Relaxed crystal structures

Hf2AsSe2 (R-3m), relaxed in r2SCAN+D4:
{"group": "R-3m", "cell": {"a": 3.765, "c": 28.239}, "sites": [["As", "3a", 0, 0, 0], ["Hf", "6c", 0, 0, 0.3896], ["Se", "6c", 0, 0, 0.2223]]}

Cu6AsSe (P4mm), relaxed in r2SCAN+D4:
{"group": "P4mm", "cell": {"a": 3.652, "c": 8.815}, "sites": [["Cu", "1a", 0, 0, 0.005], ["Cu", "1b", 0.5, 0.5, 0], ["Cu", "2c", 0.5, 0, 0.1994], ["Cu", "2c", 0.5, 0, 0.8055], ["As", "1a", 0, 0, 0.3757], ["Se", "1b", 0.5, 0.5, 0.6294]]}

NbMo7AsSe (P4mm), relaxed in r2SCAN+D4:
{"group": "P4mm", "cell": {"a": 3.209, "c": 16.216}, "sites": [["Se", "1a", 0, 0, 0], ["Nb", "1b", 0.5, 0.5, 0.0795], ["Mo", "1a", 0, 0, 0.1804], ["Mo", "1b", 0.5, 0.5, 0.2721], ["Mo", "1a", 0, 0, 0.3689], ["Mo", "1b", 0.5, 0.5, 0.464], ["Mo", "1a", 0, 0, 0.5605], ["Mo", "1b", 0.5, 0.5, 0.6535], ["Mo", "1a", 0, 0, 0.7501], ["As", "1b", 0.5, 0.5, 0.8284]]}

Cu3AuAs (P4/nmm), relaxed in r2SCAN+D4:
{"group": "P4/nmm", "origin": 2, "cell": {"a": 2.765, "c": 18.778}, "sites": [["Cu", "2c", 0.25, 0.25, 0.0408], ["Au", "2c", 0.25, 0.25, 0.8602], ["Cu", "2c", 0.25, 0.25, 0.2385], ["Cu", "2c", 0.25, 0.25, 0.6767], ["As", "2c", 0.25, 0.25, 0.4151]]}

Cu4Zn3As2 (I4/mmm), relaxed in r2SCAN+D4:
{"group": "I4/mmm", "cell": {"a": 2.881, "c": 30.42}, "sites": [["Zn", "2a", 0, 0, 0], ["Cu", "4e", 0, 0, 0.4511], ["Zn", "4e", 0, 0, 0.0962], ["Cu", "4e", 0, 0, 0.3533], ["As", "4e", 0, 0, 0.1993]]}

Pt4AsTe2 (R3m), relaxed in r2SCAN+D4:
{"group": "R3m", "cell": {"a": 3.807, "c": 35.066}, "sites": [["As", "3a", 0, 0, 0], ["Pt", "3a", 0, 0, 0.7053], ["Pt", "3a", 0, 0, 0.6288], ["Pt", "3a", 0, 0, 0.4166], ["Pt", "3a", 0, 0, 0.2506], ["Te", "3a", 0, 0, 0.1212], ["Te", "3a", 0, 0, 0.8791]]}

Pt3AsTe (R-3m), relaxed in r2SCAN+D4:
{"group": "R-3m", "cell": {"a": 3.744, "c": 48.154}, "sites": [["Pt", "6c", 0, 0, 0.3162], ["Pt", "6c", 0, 0, 0.26], ["Pt", "6c", 0, 0, 0.4401], ["As", "6c", 0, 0, 0.0437], ["Te", "6c", 0, 0, 0.1354]]}

Pt6SbAsTe2 (R3m), relaxed in r2SCAN:
{"group": "R3m", "cell": {"a": 3.86, "c": 47.798}, "sites": [["Pt", "3a", 0, 0, 0.683], ["As", "3a", 0, 0, 0.0421], ["Pt", "3a", 0, 0, 0.7389], ["Pt", "3a", 0, 0, 0.4373], ["Te", "3a", 0, 0, 0.1309], ["Pt", "3a", 0, 0, 0.3168], ["Sb", "3a", 0, 0, 0.9538], ["Pt", "3a", 0, 0, 0.2558], ["Pt", "3a", 0, 0, 0.5565], ["Te", "3a", 0, 0, 0.8628]]}

Pt6AsTe3 (R3m), relaxed in r2SCAN:
{"group": "R3m", "cell": {"a": 3.857, "c": 47.974}, "sites": [["Pt", "3a", 0, 0, 0.6829], ["As", "3a", 0, 0, 0.0424], ["Pt", "3a", 0, 0, 0.7387], ["Pt", "3a", 0, 0, 0.4372], ["Te", "3a", 0, 0, 0.1308], ["Pt", "3a", 0, 0, 0.3175], ["Te", "3a", 0, 0, 0.9537], ["Pt", "3a", 0, 0, 0.2552], ["Pt", "3a", 0, 0, 0.5565], ["Te", "3a", 0, 0, 0.8623]]}

Pt6SbAsTe2 (R3m), relaxed in r2SCAN+D4:
{"group": "R3m", "cell": {"a": 3.841, "c": 47.313}, "sites": [["Pt", "3a", 0, 0, 0.6832], ["As", "3a", 0, 0, 0.0427], ["Pt", "3a", 0, 0, 0.7396], ["Pt", "3a", 0, 0, 0.4385], ["Te", "3a", 0, 0, 0.1325], ["Pt", "3a", 0, 0, 0.3167], ["Sb", "3a", 0, 0, 0.9534], ["Pt", "3a", 0, 0, 0.2551], ["Pt", "3a", 0, 0, 0.5554], ["Te", "3a", 0, 0, 0.8613]]}

Pt6SbAsTe2 (P-6m2), relaxed in r2SCAN+D4:
{"group": "P-6m2", "cell": {"a": 3.958, "c": 14.301}, "sites": [["As", "1a", 0, 0, 0], ["Pt", "2i", "2/3", "1/3", 0.0921], ["Pt", "2h", "1/3", "2/3", 0.1938], ["Te", "2g", 0, 0, 0.2839], ["Pt", "2h", "1/3", "2/3", 0.3997], ["Sb", "1f", "2/3", "1/3", 0.5]]}

Pt6SbAsTe2 (P21/m), relaxed in r2SCAN+D4:
{"group": "P2_1/m", "cell": {"a": 6.64, "b": 3.835, "c": 15.964, "beta": 97.76}, "sites": [["Pt", "2e", 0.445, 0.25, 0.0517], ["Pt", "2e", 0.9225, 0.75, 0.0485], ["As", "2e", 0.7952, 0.25, 0.13], ["Sb", "2e", 0.2923, 0.75, 0.1373], ["Pt", "2e", 0.5111, 0.25, 0.2273], ["Pt", "2e", 0.9736, 0.75, 0.2232], ["Pt", "2e", 0.1872, 0.25, 0.3184], ["Pt", "2e", 0.6933, 0.75, 0.3289], ["Te", "2e", 0.891, 0.25, 0.4076], ["Te", "2e", 0.3765, 0.75, 0.4041]]}
